Relaxed structures: FeHf on amorphous ZrO2

The learned potential PET-MAD made the oxide and the electrode by melting and quenching. DFT then relaxed the atoms toward forces of 0.1 eV/Å.

A periodic stack of oxide and electrode (Fe36Hf35O84Zr42), relaxed in r2SCAN:
197
Lattice="10.5 0 0 0 10.5 0 0 0 24.9495" pbc="T T T"
Zr 4.634 6.397 0.032
O 8.869 1.127 0.106
Zr 1.298 6.476 0.263
O 6.276 10.271 0.63
Zr 0.308 2.653 0.666
Zr 9.645 9.745 0.711
O 0.758 4.669 0.938
O 8.156 8.236 0.932
O 5.095 2.552 1.023
O 3.616 0.227 1.221
O 0.605 0.622 1.227
O 7.915 3.129 1.369
O 0.725 8.387 1.367
O 2.479 2.928 1.55
O 4.855 8.061 1.524
Zr 6.388 4.291 1.746
Zr 7.15 1.322 1.806
O 4.651 5.515 1.949
Zr 2.012 10.012 2.101
O 2.177 6.398 2.197
O 7.272 6.029 2.32
Zr 6.691 8.732 2.334
O 8.486 10.294 2.32
O 10.478 2.968 2.705
Zr 3.992 2.095 2.774
Zr 1.563 4.405 2.903
O 6.021 0.004 3.197
O 5.997 2.644 3.235
Zr 4.028 6.973 3.232
O 10.363 5.859 3.28
O 2.443 0.88 3.554
O 2.877 8.761 3.566
O 3.41 3.846 3.733
Zr 0.965 7.53 3.725
O 8.357 8.27 3.736
Zr 8.458 6.249 3.837
O 0.422 9.521 3.769
O 8.142 1.478 4.031
O 5.707 7.663 4.041
Zr 9.115 10.155 4.358
O 8.168 4.262 4.484
Zr 9.682 2.912 4.57
O 2.523 6.493 4.647
O 1.129 3.658 4.877
Zr 6.229 1.026 5.042
O 4.288 1.724 4.968
Zr 3.047 10.426 5.291
O 10.148 1.156 5.563
O 0.055 7.208 5.619
Zr 3.046 3.39 5.729
O 7.592 6.51 5.718
O 4.907 9.864 5.73
O 7.551 9.903 5.794
O 4.951 4.416 6.189
Zr 6.003 8.023 6.191
Zr 7.048 4.452 6.266
O 6.733 2.321 6.522
O 2.012 9.189 6.539
O 2.419 1.475 6.712
Zr 1.969 7.053 6.679
O 2.495 5.029 6.874
O 4.123 7.297 6.998
Hf 9.228 6.721 7.265
Hf 0.232 1.835 7.444
Hf 7.972 9.781 7.856
Fe 9.136 4.181 8.022
Hf 4.462 5.277 7.984
Hf 1.236 9.602 8.434
Hf 7.317 2.295 8.535
Hf 1.294 4.529 8.49
Fe 6.839 7.552 8.498
Hf 3.563 1.715 8.62
Fe 7.136 5.255 8.97
Hf 4.21 8.18 9.013
Fe 0.989 7.035 9.192
Fe 9.532 8.352 9.23
Fe 9.646 0.456 9.29
Fe 5.888 10.164 9.444
Fe 9.78 2.878 9.805
Fe 3.276 3.864 9.963
Fe 5.558 3.889 10.344
Fe 3.517 10.346 10.324
Fe 5.727 1.636 10.447
Hf 9.388 5.817 10.431
Fe 2.801 6.145 10.413
Fe 5.32 6.281 10.413
Hf 1.086 1.145 10.709
Fe 2.087 8.58 10.669
Hf 7.282 8.229 10.794
Fe 7.91 3.52 10.927
Hf 8.215 0.735 11.417
Hf 1.248 4.1 11.583
Hf 10.276 8.976 11.611
Hf 3.592 2.169 11.797
Fe 6.909 5.495 11.822
Fe 3.947 7.865 11.887
Hf 5.433 10.255 12.269
Fe 9.815 2.561 12.362
Hf 4.224 5.16 12.69
Fe 8.913 7.147 12.844
Hf 1.26 6.678 12.9
Hf 6.419 2.721 12.974
Hf 2.394 9.873 13.086
Fe 10.459 0.27 13.516
Hf 8.623 4.778 13.482
Hf 6.078 7.443 13.534
Fe 1.39 2.025 13.558
Fe 2.616 3.919 14.128
Fe 0.449 4.294 14.168
Hf 8.439 9.323 14.168
Fe 3.156 7.612 14.371
Fe 6.569 0.527 14.53
Fe 4.567 9.41 14.489
Hf 4.122 1.478 14.618
Fe 6.232 4.788 14.616
Fe 0.586 8.557 14.755
Hf 9.115 2.088 14.885
Fe 9.851 6.558 15.057
Fe 7.42 6.76 15.461
Fe 4.243 3.874 15.72
Hf 4.751 6.341 16.136
Fe 0.072 0.026 16.192
Hf 1.729 5.895 16.183
Fe 0.053 3.912 16.344
Fe 8.053 0.438 16.406
Hf 2.827 9.491 16.424
Hf 2.055 2.367 16.525
Hf 6.466 2.621 16.467
Hf 6.143 8.968 16.462
Hf 8.321 4.959 16.732
Fe 4.945 0.591 16.772
Hf 9.131 8.303 16.983
Hf 9.699 2.138 17.995
O 6.662 4.181 18.12
O 5.45 1.854 18.225
O 4.688 5.949 18.29
O 1.825 6.258 18.267
O 7.339 8.618 18.257
Zr 4.48 3.851 18.378
O 2.883 2.383 18.485
O 8.452 5.811 18.703
O 10.218 7.968 18.687
Zr 7.195 0.289 18.845
Zr 6.566 6.774 18.78
O 2.556 9.397 18.764
Zr 0.457 9.908 18.838
Zr 3.393 7.437 18.954
Zr 3.869 0.602 19.06
Zr 10.479 5.997 19.123
O 8.11 2.093 19.34
O 0.521 1.361 19.458
O 10.106 3.882 19.606
O 8.983 10.059 19.827
Zr 7.909 3.997 19.91
O 5.21 7.991 19.89
Zr 1.526 3.04 20.017
O 3.144 4.394 20.101
O 5.473 0.363 20.304
O 6.608 5.813 20.706
O 6.081 3.239 20.869
O 2.77 1.458 21.01
O 10.04 6.231 21.049
O 2.856 7.026 20.965
O 0.892 9.472 21.506
Zr 5.696 7.718 21.821
Zr 9.089 9.876 21.768
O 8.465 3.781 21.886
O 1.214 3.96 21.879
Zr 5.539 1.588 21.966
O 7.612 8.395 22.041
O 7.491 0.676 22.142
Zr 2.928 5.095 22.05
O 10.092 1.117 22.403
Zr 2.248 8.264 22.538
O 4.235 8.984 22.455
Zr 1.602 0.857 22.552
Zr 6.326 4.564 22.568
O 4.224 3.503 22.66
Zr 9.965 5.183 22.724
O 4.795 6.066 22.675
O 1.465 6.361 23.044
O 7.873 5.811 23.113
Zr 8.512 2.151 23.309
O 6.589 2.696 23.447
O 4.408 1.021 23.608
O 9.482 9.127 23.742
O 2.188 9.94 23.774
O 9.853 3.503 24.039
Zr 8.096 7.58 23.986
O 1.784 2.2 24.107
O 5.956 7.873 24.095
O 9.907 6.521 24.368
O 3.111 4.998 24.501
Zr 3.646 2.917 24.573
O 3.048 7.735 24.56
Zr 4.527 9.69 24.626
O 6.006 4.9 24.755

A periodic stack of oxide and electrode (Fe36Hf35O84Zr42), relaxed in r2SCAN:
197
Lattice="10.5 0 0 0 10.5 0 0 0 24.8474" pbc="T T T"
Zr 6.708 1.106 0.018
O 2.746 9.784 0.048
Zr 6.728 5.901 0.291
Zr 1.683 3.776 0.548
Zr 8.941 3.59 1.045
O 2.774 7.208 1.004
O 2.394 1.922 1.069
Zr 8.816 9.189 1.129
O 4.963 1.5 1.198
O 0.095 5.062 1.212
Zr 1.64 8.98 1.451
O 0.082 2.641 1.58
O 10.283 7.553 1.612
O 7.725 0.45 1.714
O 8.102 5.41 1.931
O 0.01 10.172 1.94
O 3.139 4.241 1.95
O 5.516 5.589 2.048
O 7.414 3.037 2.256
O 7.646 8.218 2.406
Zr 3.527 6.208 2.708
O 2.627 0.153 2.758
Zr 3.679 2.247 2.765
Zr 9.943 6.081 2.972
Zr 0.545 1.297 3.062
Zr 6.66 4.679 3.428
O 2.246 8.205 3.393
Zr 7.174 1.284 3.485
O 5.699 10.25 3.602
O 5.461 2.875 3.736
O 1.389 5.805 3.691
O 9.27 1.971 3.841
O 4.721 7.7 3.786
O 1.915 2.632 3.929
Zr 3.776 9.62 4.091
Zr 6.825 8.542 4.153
O 8.843 4.744 4.333
O 8.146 10.162 4.346
O 3.904 5.154 4.395
O 9.907 7.544 4.361
O 6.882 6.423 4.601
O 3.85 1.145 4.85
O 0.629 0.231 4.902
Zr 1.349 7.611 5.212
Zr 1.972 4.549 5.353
O 7.128 2.009 5.595
Zr 9.13 2.984 5.644
Zr 4.966 6.463 5.794
O 2.735 9.363 5.83
Zr 9.492 9.859 5.859
Zr 5.115 2.523 6.002
Zr 8.767 6.354 5.973
O 8.034 8.297 5.973
Zr 2.072 1.272 6.073
O 5.784 4.517 6.094
O 0.321 5.746 6.144
O 5.443 8.579 6.083
O 0.585 3.104 6.162
O 2.799 6.509 6.181
O 3.17 3.178 6.296
O 9.257 1.163 6.675
O 0.18 8.392 6.672
O 8.464 4.448 6.955
Hf 3.989 9.251 7.553
Hf 7.385 1.269 7.68
Hf 6.956 8.203 7.743
Hf 0.136 4.632 8.021
Hf 6.61 5.033 7.974
Hf 2.654 6.335 8.337
Fe 4.538 1.119 8.444
Hf 3.081 3.259 8.386
Fe 9.911 0.986 8.612
Hf 0.201 8.666 8.707
Fe 8.6 3.384 8.87
Fe 4.878 7.101 8.929
Fe 8.883 6.368 9.314
Fe 6.21 10.273 9.313
Fe 5.851 2.773 9.37
Hf 2.07 0.58 9.505
Fe 8.479 9.7 9.483
Fe 2.508 8.511 9.678
Fe 0.238 2.417 10.188
Fe 0.558 6.64 10.268
Hf 4.669 4.918 10.358
Fe 4.621 9.069 10.41
Hf 7.952 1.911 10.746
Fe 7.209 4.613 10.712
Hf 6.72 7.399 10.747
Hf 1.706 4.394 10.789
Fe 9.557 4.417 10.769
Fe 3.814 2.381 10.883
Fe 9.375 8.079 11.215
Fe 5.365 0.761 11.356
Fe 7.315 9.829 11.508
Hf 10.078 0.094 11.741
Hf 3.358 7.066 11.829
Fe 1.23 8.655 11.763
Fe 3.113 10.231 11.847
Fe 1.908 1.874 12.072
Fe 5.79 3.111 12.139
Fe 8.631 6.042 12.165
Fe 7.921 3.836 13.011
Hf 0.588 6.223 13.013
Hf 3.438 4.257 13.135
Hf 6.079 5.782 13.238
Hf 10.341 2.974 13.291
Hf 5.112 9.1 13.271
Hf 7.21 1.18 13.54
Hf 7.96 8.374 13.578
Hf 4.219 1.533 13.908
Fe 10.448 8.58 13.964
Hf 1.534 0.24 14.124
Fe 2.424 8.336 14.075
Fe 4.052 6.782 14.592
Fe 6.212 3.643 14.741
Fe 9.259 0.149 14.77
Fe 2.071 2.845 14.844
Fe 2.138 5.481 14.951
Hf 8.746 5.709 14.973
Fe 8.421 2.656 15.384
Fe 6.78 10.129 15.576
Fe 0.098 1.751 15.834
Hf 4.145 9.591 16.022
Hf 4.014 4.362 16.223
Hf 6.04 7.193 16.24
Hf 1.009 7.332 16.249
Hf 8.721 8.572 16.433
Fe 0.638 9.979 16.408
Hf 5.707 1.787 16.594
Hf 0.471 4.181 16.592
Hf 2.453 1.299 17.094
Hf 7.699 4.081 17.296
Fe 9.309 6.169 17.544
O 4.837 8.353 17.618
Hf 8.983 1.069 17.836
O 1.714 7.736 18.243
O 3.916 4.69 18.303
O 6.043 2.982 18.372
O 8.569 9.331 18.352
O 1.272 3.962 18.468
Zr 6.467 9.436 18.598
O 8.749 3.017 18.867
Zr 2.36 5.869 18.861
Zr 0.038 8.914 18.978
Zr 3.188 9.206 18.963
O 2.619 1.272 19.204
Zr 4.065 2.876 19.303
O 7.42 0.805 19.414
O 9.716 6.695 19.357
O 10.146 0.64 19.572
Zr 10.127 4.536 19.62
O 3.708 7.181 19.787
O 6.739 7.603 19.869
O 4.832 9.915 19.959
Zr 7.064 3.144 20.171
O 1.563 9.545 20.382
O 1.298 5.54 20.579
O 5.321 2.078 20.843
Zr 1.457 1.246 20.923
O 5.683 4.624 20.866
O 9.361 8.854 20.909
Zr 8.639 0.331 21.045
Zr 5.205 6.756 21.022
Zr 8.442 6.95 20.975
O 2.964 3.265 21.088
O 8.541 4.761 21.09
O 0.28 3.035 21.188
O 8.044 2.165 21.712
Zr 4.998 0.194 21.815
O 6.942 9.936 21.84
O 10.471 0.406 22.2
O 3.013 0.694 22.331
Zr 1.687 4.443 22.283
O 4.788 8.318 22.31
O 6.965 6.867 22.369
Zr 0.47 8.881 22.404
O 3.822 5.683 22.464
O 9.932 7.026 22.511
Zr 4.758 3.703 22.578
O 2.198 8.084 22.593
Zr 9.209 3.51 22.747
O 5.328 1.898 23.364
Zr 6.588 8.571 23.508
O 0.435 3.346 23.768
O 3.051 3.303 23.778
Zr 3.383 7.204 23.808
O 5.934 4.516 23.994
O 1.617 5.735 24.003
O 5.303 10.173 24.027
O 8.703 4.99 24.225
O 7.901 10.008 24.291
O 8.212 2.439 24.384
O 0.16 8.714 24.434
Zr 3.555 1.077 24.458
Zr 10.151 6.555 24.506
O 5.371 7.328 24.68
O 8.102 7.503 24.728

A periodic stack of oxide and electrode (Fe36Hf35O84Zr42), relaxed in r2SCAN:
197
Lattice="10.5 0 0 0 10.5 0 0 0 25.0945" pbc="T T T"
Zr 7.322 9.446 0.018
Zr 3.743 4.046 0.097
Zr 7.09 2.055 0.342
O 5.493 5.194 0.317
O 1.369 8.06 0.341
O 8.915 3.359 0.353
O 0.618 0.65 0.839
O 2.543 5.526 0.801
O 9.396 8.975 0.78
O 8.234 0.581 1.145
O 5.714 0.236 1.171
O 3.028 10.189 1.337
O 7.878 5.711 1.521
O 0.038 5.826 1.519
O 0.898 3.151 1.65
Zr 5.919 6.664 1.732
O 4.352 7.969 1.698
O 6.986 8.415 1.884
Zr 2.335 1.564 1.99
O 6.78 3.12 2.043
Zr 9.255 7.295 1.973
O 3.568 3.392 2.108
Zr 2.307 8.137 2.219
Zr 9.784 0.131 2.397
Zr 8.873 3.929 2.454
Zr 1.745 4.779 2.726
Zr 5.062 9.607 2.815
O 0.322 8.675 2.912
O 9.432 2.071 3.057
O 4.016 1.031 3.324
Zr 5.268 2.667 3.303
O 2.215 6.555 3.405
O 1.191 0.873 3.55
O 5.767 6.502 3.638
O 10.414 4.451 3.787
O 3.294 9.153 3.796
O 8.979 6.938 3.901
O 7.928 4.159 4.223
O 8.991 10.079 4.167
O 2.162 3.46 4.396
O 6.469 1.685 4.618
O 6.076 9.388 4.55
O 4.956 3.977 4.688
Zr 0.176 2.493 4.757
Zr 10.067 8.479 4.997
Zr 2.768 0.28 5.052
Zr 6.344 7.374 5.335
Zr 9.245 5.369 5.416
Zr 7.57 0.186 5.633
O 1.388 9.254 5.625
O 8.864 1.975 5.756
Zr 6.811 3.394 5.837
O 8.139 8.348 5.894
O 3.957 1.634 6.023
O 1.228 1.358 6.085
Zr 3.382 3.739 6.085
O 7.25 5.718 6.123
O 0.288 6.752 6.063
O 0.051 3.916 6.408
O 4.574 7.357 6.453
Zr 2.295 7.608 6.728
O 2.722 5.503 6.923
O 5.303 4.22 7.179
Hf 0.77 10.381 7.437
Hf 9.312 2.652 7.706
Hf 5.188 8.915 7.762
O 2.989 2.983 7.945
Hf 8.542 8.613 7.906
Hf 0.177 5.53 7.987
Hf 4.259 1.307 8.081
Hf 7.572 5.25 8.187
Hf 4.57 5.846 8.23
Fe 7.098 0.313 8.309
Fe 6.916 2.612 8.558
Fe 2.986 9.514 8.737
Fe 2.312 6.421 9.19
Fe 9.558 0.342 9.279
Fe 6.578 7.741 9.445
Hf 0.653 8.419 9.693
Hf 2.401 3.319 9.832
Fe 9.335 4.14 9.83
Fe 1.697 0.573 9.901
Fe 8.854 6.839 9.858
Fe 0.109 2.23 10.273
Fe 6.056 5.798 10.444
Hf 5.468 3.298 10.642
Fe 8.349 9.261 10.606
Hf 5.823 10.231 10.556
Hf 4.006 7.746 10.674
Hf 8.127 1.824 10.898
Fe 3.799 1.294 10.972
Fe 3.644 5.291 10.966
Hf 0.785 5.581 11.119
Fe 2.769 9.814 11.623
Hf 8.255 5.308 11.847
Fe 6.918 7.761 11.803
Hf 10.429 10.425 12.027
Fe 9.479 7.742 12.083
Fe 1.381 7.969 12.121
Fe 1.849 1.571 12.199
Fe 5.89 1.407 12.652
Hf 10.295 3.143 12.789
Fe 6.895 3.448 12.76
Hf 3.427 3.414 13.056
Hf 5.454 5.665 13.192
Hf 4.949 8.829 13.384
Hf 7.84 9.934 13.431
Fe 10.328 5.915 13.532
Fe 3.859 0.88 13.59
Fe 8.237 1.896 13.827
Hf 2.494 6.468 13.805
Hf 2.035 9.662 14.236
Fe 10.361 8.283 14.325
Hf 7.878 7.191 14.371
Fe 1.681 1.832 14.583
Fe 8.122 4.655 14.604
Fe 1.319 4.122 14.733
Fe 5.883 0.38 14.937
Fe 10.137 0.48 14.867
Hf 5.994 3.05 15.033
Fe 9.644 3.135 15.426
Fe 4.419 7.144 15.352
Fe 4.016 9.553 15.826
Fe 6.205 5.698 15.947
Hf 3.601 4.692 16.095
Hf 10.339 5.813 16.06
Hf 3.852 1.514 16.323
Hf 8.087 1.055 16.371
Hf 6.215 8.643 16.595
Fe 1.185 10.249 16.636
Hf 9.29 8.851 16.682
Hf 2.298 7.849 16.811
Hf 0.664 2.147 17.035
Fe 8.059 6.57 17.081
Hf 8.001 4.064 17.457
O 1.114 6.264 17.703
O 3.493 4.346 18.193
O 1.849 9.566 18.333
O 4.199 1.447 18.428
Zr 3.946 9.743 18.517
O 3.434 7.61 18.67
O 5.87 8.968 18.659
O 6.708 3.616 19.002
O 0.883 1.772 19.055
O 9.463 8.485 19.105
Zr 2.573 5.96 19.2
Zr 10.009 6.339 19.165
Zr 0.098 10.186 19.217
Zr 4.729 3.191 19.32
O 9.261 4.28 19.282
Zr 7.365 7.808 19.429
O 6.158 6.306 20.253
O 1.25 7.189 20.341
Zr 10.316 2.855 20.375
O 1.108 4.548 20.386
O 9.449 0.787 20.626
Zr 7.59 4.723 20.596
O 3.665 5.197 20.738
O 3.893 10.105 20.67
O 8.834 6.505 20.929
O 1.239 9.877 20.985
O 3.609 2.562 21.096
O 5.81 3.89 21.236
O 6.438 1.062 21.475
O 7.103 8.639 21.534
O 8.672 3.081 21.625
Zr 2.491 0.794 21.696
O 1.165 2.393 21.943
Zr 5.08 6.01 21.924
Zr 2.02 8.105 21.889
Zr 2.286 4.181 22.015
O 4.189 7.833 21.981
Zr 5.415 9.66 22.009
Zr 8.39 1.087 22.257
Zr 5.423 2.518 22.649
O 7.044 5.775 22.645
Zr 8.578 7.49 22.742
O 4.221 0.826 22.868
O 2.197 6.214 22.859
O 0.256 7.924 23.075
O 4.129 4.265 23.173
O 8.789 9.476 23.394
O 2.133 9.976 23.402
O 10.007 1.152 23.66
O 7.021 3.326 23.732
O 7.016 0.704 23.891
O 9.476 5.85 23.939
O 1.304 4.143 23.958
O 5.336 9.28 24.053
Zr 0.224 9.685 24.33
Zr 7.65 5.119 24.529
Zr 0.957 6.236 24.509
O 7.441 7.417 24.532
Zr 4.129 0.283 24.847
Zr 0.389 2.557 24.828
O 5.03 2.283 24.867
O 2.57 2.065 25.003

A periodic stack of oxide and electrode (Fe36Hf35O84Zr42), relaxed in r2SCAN:
197
Lattice="10.5 0 0 0 10.5 0 0 0 24.749" pbc="T T T"
O 5.989 4.141 0.002
O 8.618 3.219 0.115
Zr 7.605 5.52 0.147
O 2.159 6.043 0.109
O 7.922 0.237 0.205
Zr 6.875 2.112 0.301
Zr 4.284 5.93 0.424
O 10.358 1.463 1.009
O 0.548 3.889 1.128
O 8.382 7.463 1.082
O 3.838 7.841 1.198
O 10.41 9.293 1.331
O 2.619 0.011 1.467
O 5.284 1.585 1.463
O 3.505 4.369 1.582
O 6.109 9.228 1.803
O 0.414 6.811 1.933
O 8.103 4.749 2.021
O 5.7 6.185 1.986
Zr 1.608 5.182 2.137
Zr 9.377 3.039 2.244
O 7.652 1.988 2.302
Zr 0.932 0.35 2.462
Zr 4.087 2.566 2.725
Zr 4.944 7.876 2.98
Zr 9.483 8.061 2.961
Zr 6.648 0.306 3.053
O 2.179 2.022 3.172
O 8.432 9.782 3.284
Zr 6.726 5.139 3.445
O 10.18 1.674 3.619
O 10.481 4.317 3.563
O 5.167 3.894 3.76
O 3.197 7.705 3.916
O 4.913 1.059 4.004
O 2.427 4.676 4.019
O 8.073 6.762 3.99
O 0.388 9.503 3.962
O 5.849 9.153 4.388
O 0.119 7.036 4.523
O 5.545 6.44 4.633
Zr 1.274 3.015 4.751
O 7.922 4.091 4.769
O 7.553 1.105 4.929
Zr 9.35 0.197 5.093
Zr 9.489 5.467 5.117
Zr 3.936 5.103 5.34
Zr 1.712 8.143 5.251
O 2.593 10.042 5.295
Zr 4.536 10.385 5.7
Zr 6.876 7.704 5.812
O 8.486 9.007 5.842
O 0.365 1.558 6
Zr 6.993 2.682 6.112
O 0.343 4.341 6.26
O 2.633 6.483 6.289
O 5.254 3.849 6.372
O 8.677 6.547 6.636
O 5.272 8.7 6.824
O 5.479 1.29 6.871
Hf 1.668 0.318 7.048
Hf 3.735 2.557 7.45
Hf 10.165 2.771 7.651
Hf 9.206 8.658 7.749
Hf 3.918 7.437 7.829
Hf 1.526 5.377 7.863
Hf 5.655 4.94 8.066
Hf 8.524 5.594 8.429
Fe 1.489 8.451 8.399
Fe 7.743 3.106 8.481
Fe 6.498 8.188 8.473
Fe 8.793 0.781 8.683
Hf 6.19 0.896 8.814
Fe 0.313 10.251 9.185
Fe 3.443 4.487 9.335
Fe 10.434 4.427 9.792
Hf 3.363 10.211 9.831
Hf 1.569 2.402 9.944
Fe 4.185 2.246 9.962
Fe 6.123 3.502 10.239
Hf 0.02 7.121 10.217
Fe 7.781 7.326 10.191
Fe 2.883 7.677 10.367
Fe 5.651 8.957 10.513
Hf 5.146 6.149 10.567
Hf 8.283 9.716 10.748
Hf 8.638 2.474 10.812
Fe 2.064 5.52 10.948
Fe 8.061 5.182 11.049
Fe 10.497 0.713 11.148
Fe 1.282 9.255 11.271
Hf 5.536 0.981 11.889
Hf 3.398 3.599 12.142
Fe 6.643 6.917 12.353
Fe 9.027 7.444 12.387
Hf 10.47 4.694 12.46
Hf 4.238 8.66 12.66
Fe 0.112 2.142 12.885
Hf 6.397 4.088 12.889
Fe 4.29 6.055 12.93
Hf 2.403 0.691 12.955
Hf 1.473 7.446 13.135
Hf 9.912 9.879 13.309
Hf 7.109 8.914 13.77
Hf 7.878 1.561 13.944
Fe 4.739 2.104 13.933
Fe 8.341 5.748 13.918
Fe 2.294 5.3 14.025
Fe 1.607 3.071 14.405
Fe 5.166 0.027 14.62
Fe 6.232 6.417 14.71
Fe 9.517 3.589 14.795
Fe 9.773 7.565 14.783
Fe 1.307 9.504 14.826
Fe 0.283 5.547 15.03
Fe 0.363 1.161 15.083
Fe 3.928 6.757 15.061
Hf 4.116 4.019 15.177
Fe 3.427 9.076 15.227
Fe 7.169 3.924 15.43
Fe 7.562 10.33 15.931
Hf 2.884 1.006 16.139
Fe 7.774 7.903 16.172
Hf 5.952 1.778 16.44
Hf 1.817 7.296 16.421
Hf 9.893 9.507 16.613
Hf 5.4 8.655 16.749
Hf 9.135 2.068 16.839
Hf 1.284 4.062 16.875
Hf 8.879 5.628 16.884
Hf 5.705 5.542 17.06
O 0.209 2.573 18.107
O 2.73 1.144 18.228
O 4.893 7.046 18.251
O 10.3 5.273 18.35
O 7.394 5.475 18.433
O 0.311 9.095 18.374
O 5.51 1.628 18.542
O 1.964 6.949 18.474
Zr 7.431 0.254 18.794
O 2.229 4.255 18.772
O 4.948 4.439 18.767
O 5.798 9.304 18.753
Zr 6.938 3.449 18.882
Zr 0.685 0.546 19.06
Zr 3.708 2.85 19.216
Zr 7.023 7.376 19.207
Zr 10.489 7.286 19.335
Zr 4.097 10.304 19.342
Zr 3.542 5.942 19.413
O 8.251 8.961 19.554
O 8.754 3.626 19.909
Zr 0.258 3.789 19.852
O 9.376 0.755 20.014
O 2.253 9.866 20.077
O 1.471 2.19 20.48
O 4.058 1.396 20.719
O 5.673 6.538 20.679
O 8.732 6.853 20.67
O 0.647 5.511 20.844
O 6.36 3.195 20.857
O 6.925 0.387 20.961
O 3.553 4.215 21.044
O 2.935 7.042 21.04
O 0.164 8.759 21.098
O 4.606 9.281 21.218
Zr 8.2 2.085 21.293
Zr 8.721 9.361 21.508
Zr 2.097 8.847 21.853
Zr 9.378 5.623 22.104
O 9.736 3.548 22.167
Zr 5.299 0.537 22.285
Zr 2.517 2.063 22.25
Zr 5.254 7.586 22.279
Zr 5.589 3.957 22.52
O 6.988 8.68 22.495
O 9.134 0.558 22.553
Zr 2.326 5.692 22.558
O 3.066 0.1 22.809
O 7.433 5.127 22.775
O 0.715 6.884 22.816
O 6.816 2.028 23.025
O 4.367 2.373 23.086
O 1.77 3.83 23.139
O 4.363 5.557 23.12
O 3.414 7.897 23.295
O 0.897 1.443 23.414
O 9.195 8.656 23.675
O 1.285 9.183 23.943
O 5.293 9.931 24.036
Zr 0.046 3.141 24.057
O 9.561 5.671 24.191
O 6.109 7.02 24.304
Zr 10.067 10.495 24.282
Zr 0.158 7.452 24.738
Zr 7.188 8.852 24.717
Zr 3.371 9.477 24.711
